Relaxed structures from a DFT study of an N vacancy near the interface of Si3N4 on Si(001)

They can include metastable forms and reference structures, such as a clean host or a free molecule. Learned potentials proposed many of the starting structures, and made any amorphous part.

A periodic cell (H36N143Si326, charge +1), relaxed in HSE06:
505
Lattice="11.5491 11.5491 0 -11.5491 11.5491 0 0.5542 0.4135 28.1478" pbc="T T T"
N -0.25 5.134 0.045
Si 6.554 8.944 0.027
Si -5.015 8.965 0.009
N -5.103 10.668 0.027
H -4.374 14.128 0.013
N 6.55 10.631 0.117
N -4.701 15.098 0.055
N -0.145 16.562 0.092
H 0.111 17.522 0.278
H 0.129 5.966 0.486
N 4.047 15.515 0.464
N -7.502 15.563 0.514
N -7.4 11.778 0.553
N 4.156 11.775 0.571
Si -1.834 12.009 0.82
Si 9.696 12.003 0.808
Si -1.84 20.013 0.949
Si -1.659 4.6 1.008
Si -1.848 8.504 0.979
Si -1.627 16.103 0.972
Si 2.49 15.043 1.137
Si 2.424 3.857 1.217
Si -9.03 11.623 1.168
Si 2.547 11.562 1.244
Si 5.656 15.373 1.19
Si -5.905 15.387 1.254
Si 2.813 19.332 1.339
Si 2.838 7.822 1.379
Si -5.912 11.435 1.413
Si 5.645 11.422 1.405
Si -6.34 7.855 1.548
Si 5.222 7.861 1.57
Si -1.607 2.394 2.225
Si -1.592 13.93 2.224
Si 2.129 17.252 2.338
Si -1.793 6.433 2.398
Si -1.773 17.943 2.365
Si -5.655 5.827 2.499
Si 2.168 5.863 2.514
Si -9.395 9.731 2.545
Si -1.91 10.227 2.505
Si 9.637 10.204 2.469
Si -5.653 17.395 2.543
Si 2.173 9.711 2.616
Si -9.362 13.522 2.556
Si -5.572 13.489 2.583
Si 5.989 13.487 2.559
Si 2.266 13.399 2.705
Si -5.816 9.697 2.923
Si 5.728 9.706 2.941
Si -3.524 13.728 3.731
Si 8.017 13.731 3.727
Si 0.188 17.63 3.696
Si 0.182 2.185 3.777
Si -3.684 6.082 3.789
Si 0.156 6.117 3.756
Si 0.101 9.918 3.792
Si 0.197 13.726 3.791
Si -3.659 17.63 3.784
Si 0.102 21.466 3.76
Si 3.97 17.353 3.874
Si 4.019 5.859 3.977
Si -3.72 9.877 3.968
Si 7.834 9.876 3.956
Si -7.482 13.526 3.978
Si 4.148 13.515 4.05
Si -7.713 9.785 4.19
Si 3.859 9.783 4.242
Si -3.628 4.102 5.121
Si 0.172 4.138 5.117
Si -3.624 15.649 5.12
Si 0.179 15.686 5.111
Si 0.169 19.504 5.134
Si 0.162 0.259 5.185
Si 0.156 7.979 5.186
Si -3.661 11.848 5.236
Si 0.162 11.81 5.207
Si 7.894 11.845 5.231
Si -3.704 7.917 5.257
Si 7.864 7.918 5.25
Si -7.517 15.496 5.295
Si 4.046 15.51 5.295
Si 3.943 19.292 5.292
Si 3.974 7.772 5.378
Si -7.573 11.729 5.451
Si 4.012 11.718 5.505
Si -1.73 4.083 6.522
Si -1.724 15.63 6.519
Si 2.056 4.057 6.565
Si -5.635 7.874 6.595
Si -1.754 7.894 6.579
Si 2.022 7.882 6.639
Si 5.955 7.881 6.632
Si -1.746 11.756 6.611
Si 9.811 11.758 6.599
Si -5.539 15.595 6.555
Si 2.063 15.607 6.561
Si 6.013 15.608 6.562
Si -1.731 19.437 6.556
Si 2.023 19.424 6.603
Si -9.543 11.778 6.68
Si -5.564 11.777 6.662
Si 2.015 11.782 6.695
Si 6.017 11.765 6.695
Si -1.741 2.174 7.922
Si -1.743 5.972 7.944
Si -1.741 13.725 7.924
Si -1.738 17.521 7.936
Si 2.033 2.176 7.985
Si 5.964 5.95 7.958
Si -5.59 5.962 7.955
Si 2.052 5.955 7.967
Si -9.484 9.793 7.968
Si -5.596 9.795 7.961
Si -1.753 9.802 7.969
Si 2.066 9.802 7.992
Si 5.981 9.794 7.998
Si 9.809 9.797 7.953
Si -5.579 13.719 7.982
Si 2.039 13.731 7.99
Si 5.977 13.725 7.986
Si 2.054 17.508 7.954
Si -3.672 5.971 9.312
Si 0.158 5.951 9.341
Si 4.008 5.975 9.289
Si -7.538 9.796 9.304
Si -3.684 9.769 9.337
Si 4.02 9.797 9.317
Si -7.547 13.723 9.295
Si -3.646 13.719 9.318
Si 4.007 13.723 9.299
Si 7.907 13.722 9.322
Si -3.665 17.512 9.311
Si 0.162 17.501 9.334
Si 4.005 17.525 9.285
Si 0.134 2.169 9.351
Si 0.163 9.77 9.362
Si 7.893 9.767 9.352
Si 0.136 13.72 9.352
Si 0.168 21.315 9.351
Si 0.165 11.746 10.634
Si 11.713 11.743 10.628
Si -7.538 11.753 10.596
Si -3.665 11.754 10.606
Si 4.017 11.755 10.603
Si 7.893 11.756 10.614
Si -3.673 4.087 10.717
Si 0.163 4.078 10.744
Si 3.995 4.087 10.683
Si -3.687 7.842 10.736
Si 7.869 7.835 10.739
Si 4.014 7.863 10.704
Si -3.672 15.632 10.717
Si 0.166 15.629 10.742
Si 3.997 15.638 10.683
Si 0.176 19.384 10.744
Si 4.011 19.413 10.697
Si 0.175 7.835 10.75
Si -5.605 11.786 11.923
Si 5.95 11.785 11.93
Si -1.755 11.685 11.966
Si 9.799 11.687 11.973
Si -9.449 11.768 11.958
Si 2.104 11.766 11.962
Si -5.638 15.646 12.045
Si 5.912 15.645 12.046
Si -1.755 4.086 12.091
Si 2.107 4.092 12.097
Si -5.635 7.84 12.1
Si -1.76 7.798 12.104
Si 2.117 7.842 12.124
Si 5.917 7.84 12.103
Si -1.754 15.631 12.089
Si 2.109 15.639 12.096
Si -1.755 19.343 12.105
Si 2.116 19.39 12.119
Si -5.572 9.881 13.275
Si 2.075 9.865 13.334
Si 5.976 9.879 13.282
Si -1.743 13.618 13.266
Si 9.807 13.623 13.271
Si -5.669 13.686 13.315
Si 5.885 13.687 13.32
Si 2.071 21.415 13.326
Si 2.142 2.114 13.354
Si -1.753 9.769 13.352
Si 9.792 9.767 13.354
Si 2.147 13.662 13.356
Si -1.751 5.929 13.592
Si 2.137 5.939 13.603
Si 5.88 5.921 13.562
Si -1.749 17.475 13.591
Si 2.139 17.487 13.599
Si 5.882 17.47 13.561
Si -3.695 13.575 14.527
Si 7.857 13.579 14.535
Si 0.177 2.033 14.597
Si -7.505 10.024 14.565
Si 4.047 10.021 14.577
Si 0.179 13.571 14.591
Si -3.685 9.744 14.674
Si 7.862 9.743 14.681
Si 0.158 9.779 14.713
Si 0.157 21.33 14.709
Si -7.527 13.745 14.79
Si 4.027 13.742 14.794
Si -3.737 5.849 14.923
Si -3.737 17.398 14.92
Si 0.209 5.928 14.987
Si 0.211 17.471 14.981
Si 4.022 5.926 15.113
Si 4.026 17.471 15.111
Si -3.697 11.723 15.919
Si 7.851 11.726 15.925
Si -7.43 8.218 15.959
Si 4.112 8.217 15.979
Si 0.098 11.722 16.019
Si 11.642 11.727 16.014
Si 0.17 3.795 16.106
Si -3.773 7.873 16.143
Si 7.767 7.869 16.149
Si -7.538 11.828 16.121
Si 4.017 11.827 16.131
Si -3.683 15.291 16.077
Si 0.173 15.334 16.093
Si 7.874 15.294 16.09
Si 0.287 7.978 16.247
Si 0.286 19.525 16.235
Si 4.006 15.349 16.577
Si -7.556 15.354 16.571
H -1.93 9.803 17.14
H 9.619 9.806 17.124
Si -1.745 3.147 17.297
Si -1.805 8.312 17.308
Si -1.859 12.221 17.28
Si 9.689 12.228 17.282
Si -1.749 14.691 17.276
Si -1.807 19.864 17.296
Si 2.351 8.669 17.404
Si -5.521 11.698 17.375
Si 6.034 11.7 17.391
Si -9.56 11.78 17.392
Si 1.996 11.774 17.401
Si 2.356 20.216 17.379
Si -5.644 8.527 17.451
Si 5.899 8.526 17.468
Si -5.382 14.763 17.638
Si 1.812 3.302 17.735
Si 1.818 14.842 17.722
Si 6.186 14.756 17.657
N -5.467 10.129 18.163
N 6.086 10.129 18.172
N -9.44 10.232 18.238
N 2.116 10.234 18.265
N -5.269 13.097 18.442
N 1.624 1.634 18.475
N 6.298 13.092 18.466
N 1.636 13.177 18.475
N 2.778 18.966 18.528
N 2.765 7.427 18.563
N -5.896 7.365 18.719
H -5.157 6.675 18.801
H 6.377 6.685 18.833
N 5.642 7.381 18.753
N -1.729 3.963 18.901
H 0.038 7.191 18.905
H -4.725 10.091 18.869
H 6.825 10.09 18.881
N -1.736 15.528 18.866
N -4.898 15.873 18.942
N 1.347 16.053 18.93
H 0.041 18.722 18.862
N 1.339 4.5 18.959
N 6.675 15.861 18.964
N 4.02 5.092 19.445
Si 4.172 6.827 19.423
N -0.397 9.866 19.439
Si -1.599 11.132 19.393
Si 9.94 11.141 19.394
N 4.034 16.625 19.426
Si 4.184 18.361 19.389
N -0.412 21.421 19.43
Si 1.362 18.858 19.51
Si 1.357 7.328 19.557
Si -1.704 8.692 19.62
Si -1.72 20.249 19.605
Si -3.305 4.038 19.705
Si -3.317 15.6 19.659
Si -0.208 15.778 19.747
Si -0.205 4.215 19.784
Si 1.261 10.135 19.799
Si 1.251 21.673 19.766
Si 0.796 1.352 20.043
Si 0.799 12.903 20.04
N -2.77 10.053 20.127
N 8.764 10.06 20.118
N -0.857 12.4 20.213
N 10.687 12.399 20.229
Si -5.128 13.235 20.195
Si 6.431 13.23 20.226
Si -6.173 15.842 20.187
Si 5.385 15.835 20.191
Si 2.485 16.42 20.248
Si 2.475 4.881 20.27
H -1.478 13.179 20.396
H 10.069 13.176 20.429
N 1.636 20.256 20.532
N 1.641 8.721 20.578
N -3.721 14.159 20.604
N 0.52 14.461 20.65
N 0.538 2.9 20.698
N 7.844 14.147 20.65
N -6.445 14.242 20.686
N 5.117 14.241 20.705
N 1.743 6.315 20.829
H -7.515 10.207 20.838
N -9.939 11.512 20.773
N 1.609 11.525 20.807
N 1.748 17.856 20.789
H 4.002 10.217 20.894
N -2.226 7.739 20.998
H -5.388 8.645 21.042
H 6.113 8.672 21.018
N -2.251 19.29 20.973
N -3.133 5.015 21.124
N -3.153 16.581 21.074
N 4.151 7.151 21.204
N 4.163 18.699 21.163
N -0.582 5.042 21.288
N -0.593 16.599 21.255
N -5.549 12.103 21.482
N 6.001 12.105 21.513
Si 2.582 19.235 21.499
H -5.002 5.758 21.61
Si 2.573 7.697 21.556
Si -3.169 9.197 21.599
Si 8.342 9.188 21.577
H -5.025 17.315 21.614
Si -1.933 6.13 21.703
N -4.896 9.211 21.729
N 6.618 9.217 21.712
N -5.767 16.632 21.672
N 5.794 16.636 21.664
Si -1.949 17.678 21.667
N 3.096 4.357 21.821
N -7.532 10.37 21.845
N 3.103 15.913 21.805
N 3.998 10.385 21.9
Si -0.287 15.025 22.033
Si -3.237 15.122 21.979
Si 8.342 15.101 22.031
Si -0.272 3.482 22.078
Si -6.662 13.323 22.128
Si 4.283 5.678 22.218
Si -8.879 11.43 22.173
Si 2.663 11.464 22.231
Si 4.894 13.334 22.159
Si 4.298 17.238 22.199
Si -5.828 10.562 22.26
Si 5.711 10.568 22.29
N -1.72 2.734 22.408
N -8.374 13.087 22.363
N 3.182 13.113 22.368
N -1.752 14.312 22.363
H 0.042 20.245 22.437
H 0.091 8.719 22.523
H 10.888 11.569 22.683
Si 2.517 3.083 22.832
H -0.501 11.56 22.803
Si 2.513 14.648 22.83
N -0.251 19.483 23.034
N -0.218 7.936 23.086
N 2.42 19.535 23.096
N 2.413 8.012 23.156
N -2.559 9.523 23.232
N 8.928 9.492 23.22
N 0.829 14.582 23.211
N 0.85 3.116 23.275
N -2.235 6.405 23.436
N -2.268 17.937 23.401
N -9.486 10.715 23.695
N 10.813 11.464 23.693
N -3.544 15.331 23.692
Si -1.715 8.072 23.842
N 2.098 10.819 23.802
N -0.641 11.519 23.81
N -3.303 12.471 23.824
N -6.082 13.575 23.777
N 5.451 13.578 23.816
N 8.071 15.329 23.754
Si -1.749 19.599 23.803
N 4.198 5.895 23.93
N 8.243 12.5 23.891
Si -2.424 13.946 23.883
Si 9.183 13.942 23.947
N 4.253 17.475 23.909
Si 1.093 18.923 23.907
Si 1.107 7.396 24.001
N -5.497 10.818 23.978
N 6.079 10.816 24
N 1.365 17.292 24.095
H 4.443 7.925 24.24
Si 9.172 11.033 24.151
Si -2.298 11.065 24.163
H 4.454 19.43 24.235
N 1.319 5.753 24.27
Si 2.668 9.232 24.318
Si 2.672 20.721 24.268
N 3.1 3.471 24.386
Si -4.934 12.42 24.398
Si 6.596 12.433 24.446
N 3.09 15.063 24.371
Si -3.077 5.295 24.516
Si -3.159 16.848 24.465
H 0.626 16.776 24.563
Si 0.715 22.927 24.582
H 0.559 5.29 24.747
N -7.238 8.796 24.655
N 4.308 8.824 24.686
Si 2.851 16.738 24.737
Si 2.827 5.135 24.792
Si 0.811 11.532 24.776
Si 0.445 14.284 24.834
Si 0.554 2.708 24.898
N -4.454 6.234 24.925
N -4.506 17.827 24.873
Si 5.494 5.623 25.013
Si -7.02 14.341 25.031
Si 5.527 17.158 25.015
N -1.156 2.519 25.103
N -1.263 14.051 25.062
Si 4.469 14.329 25.067
N 1.394 1.287 25.221
Si -5.991 9.754 25.248
Si 5.567 9.768 25.282
N 1.395 19.947 25.29
N 1.414 8.441 25.356
N 1.306 13.029 25.529
N -1.469 19.912 25.529
N -1.448 8.402 25.568
N -2.733 10.836 25.839
N 8.798 10.804 25.837
N -6.269 15.659 25.796
N 5.233 15.672 25.794
N 0.395 15.618 25.908
N -2.286 4.869 26.033
N -2.444 16.414 26.005
N -4.926 12.584 26.138
N 0.299 22.232 26.051
N 0.343 10.722 26.155
N 6.578 12.545 26.188
Si -1.246 15.256 26.246
Si 0.092 20.545 26.209
N 0.604 3.749 26.281
N -4.572 8.837 26.269
N 6.978 8.825 26.276
Si 0.115 9.047 26.28
Si 8.81 9.196 26.34
N -7.545 13.228 26.277
N 3.931 13.262 26.309
Si -1.144 3.645 26.371
Si -4.758 7.06 26.44
Si 6.773 7.061 26.427
Si -2.727 9.232 26.355
N 2.875 5.219 26.528
N 5.199 6.501 26.55
N -6.836 10.585 26.46
N 4.762 10.565 26.525
Si -9.081 12.654 26.461
N 2.819 16.889 26.477
N 5.213 18.058 26.551
Si 2.316 13.266 26.939
H 4.035 10.029 26.976
Si -3.523 11.942 27.003
Si 7.999 11.912 27.019
Si -6.375 12.128 27.026
Si 5.041 12.169 27.001
Si 4.503 5.034 27.087
H -7.351 9.975 27.081
Si 4.445 16.613 27.06
Si 1.424 16.119 27.153
Si 1.559 4.613 27.452
H -1.313 14.775 27.628
H -1.413 3.226 27.74
Si -2.926 5.088 27.669
N -3.712 6.595 27.67
Si -2.969 16.627 27.674
N -3.761 18.128 27.679
Si 0.369 22.594 27.745
Si 0.446 11.092 27.832
N -9.524 11.847 27.862
N -2.527 12.846 27.933
N 9.05 12.84 27.872
N 2.083 14.738 27.933
N 8.835 8.99 28.05
N 0.038 9.276 28.041
N 2.033 11.898 28.006
H 3.009 19.913 28.047
N 0.024 20.8 27.969
H -3.148 7.326 28.084
H 2.977 8.336 28.1
N -2.73 9.053 28.072
H 7.717 14.547 28.055
N 7.417 15.521 28.135
H -3.172 18.86 28.062
